Relaxed structures: Ti2Ir

In Ti2Ir, every Ir atom was replaced by Cd or Pt. Each began in the structure of Ti2Ir, and the atoms and the lattice relaxed within its symmetry.

Ti2Ir (I4/mmm), relaxed in BEEF-vdW (VASP):
{"group": "I4/mmm", "cell": {"a": 3.079, "c": 9.785}, "sites": [["Ir", "2a", 0, 0, 0], ["Ti", "4e", 0, 0, 0.3371]]}

Ti2Ir (I4/mmm), relaxed in r2SCAN+rVV10 (VASP):
{"group": "I4/mmm", "cell": {"a": 3.054, "c": 9.764}, "sites": [["Ir", "2a", 0, 0, 0], ["Ti", "4e", 0, 0, 0.3375]]}

Ti2Ir (I4/mmm), relaxed in HISS+SOC (our DFT code):
{"group": "I4/mmm", "cell": {"a": 3.026, "c": 9.807}, "sites": [["Ir", "2a", 0, 0, 0], ["Ti", "4e", 0, 0, 0.3376]]}

Ti2Ir (I4/mmm), relaxed in rev-vdW-DF2 (CP2K):
{"group": "I4/mmm", "cell": {"a": 3.064, "c": 9.718}, "sites": [["Ir", "2a", 0, 0, 0], ["Ti", "4e", 0, 0, 0.337]]}

Ti2Cd (I4/mmm), relaxed in BEEF-vdW (VASP):
{"group": "I4/mmm", "cell": {"a": 2.868, "c": 13.576}, "sites": [["Cd", "2a", 0, 0, 0], ["Ti", "4e", 0, 0, 0.322]]}

Ti2Cd (I4/mmm), relaxed in r2SCAN+rVV10 (VASP):
{"group": "I4/mmm", "cell": {"a": 2.833, "c": 13.465}, "sites": [["Cd", "2a", 0, 0, 0], ["Ti", "4e", 0, 0, 0.3231]]}

Ti2Cd (I4/mmm), relaxed in HISS+SOC (our DFT code):
{"group": "I4/mmm", "cell": {"a": 2.838, "c": 13.461}, "sites": [["Cd", "2a", 0, 0, 0], ["Ti", "4e", 0, 0, 0.321]]}

Ti2Pt (I4/mmm), relaxed in BEEF-vdW (VASP):
{"group": "I4/mmm", "cell": {"a": 3.167, "c": 9.668}, "sites": [["Pt", "2a", 0, 0, 0], ["Ti", "4e", 0, 0, 0.3353]]}

Ti2Pt (I4/mmm), relaxed in HISS+SOC (our DFT code):
{"group": "I4/mmm", "cell": {"a": 3.074, "c": 9.895}, "sites": [["Pt", "2a", 0, 0, 0], ["Ti", "4e", 0, 0, 0.3349]]}

Ti2Pt (I4/mmm), relaxed in rev-vdW-DF2 (CP2K):
{"group": "I4/mmm", "cell": {"a": 3.152, "c": 9.569}, "sites": [["Pt", "2a", 0, 0, 0], ["Ti", "4e", 0, 0, 0.3356]]}

Ti2Cd (I4/mmm), held on the lattice of Ti2Ir, relaxed in r2SCAN (our DFT code):
{"group": "I4/mmm", "cell": {"a": 3.058, "c": 9.773}, "sites": [["Cd", "2a", 0, 0, 0], ["Ti", "4e", 0, 0, 0.328]]}

Ti2Cd (I4/mmm), held on the lattice of Ti2Ir, relaxed in PBEsol (our DFT code):
{"group": "I4/mmm", "cell": {"a": 3.044, "c": 9.648}, "sites": [["Cd", "2a", 0, 0, 0], ["Ti", "4e", 0, 0, 0.3276]]}

Ti2Cd (I4/mmm), held on the lattice of Ti2Ir, relaxed in BEEF-vdW (VASP):
{"group": "I4/mmm", "cell": {"a": 3.079, "c": 9.785}, "sites": [["Cd", "2a", 0, 0, 0], ["Ti", "4e", 0, 0, 0.3269]]}

Ti2Cd (I4/mmm), held on the lattice of Ti2Ir, relaxed in r2SCAN+rVV10 (VASP):
{"group": "I4/mmm", "cell": {"a": 3.054, "c": 9.763}, "sites": [["Cd", "2a", 0, 0, 0], ["Ti", "4e", 0, 0, 0.328]]}

Ti2Cd (I4/mmm), held on the lattice of Ti2Ir, relaxed in HSE06 (our DFT code):
{"group": "I4/mmm", "cell": {"a": 3.036, "c": 9.823}, "sites": [["Cd", "2a", 0, 0, 0], ["Ti", "4e", 0, 0, 0.3279]]}

Ti2Cd (I4/mmm), held on the lattice of Ti2Ir, relaxed in HISS+SOC (our DFT code):
{"group": "I4/mmm", "cell": {"a": 3.026, "c": 9.807}, "sites": [["Cd", "2a", 0, 0, 0], ["Ti", "4e", 0, 0, 0.3279]]}
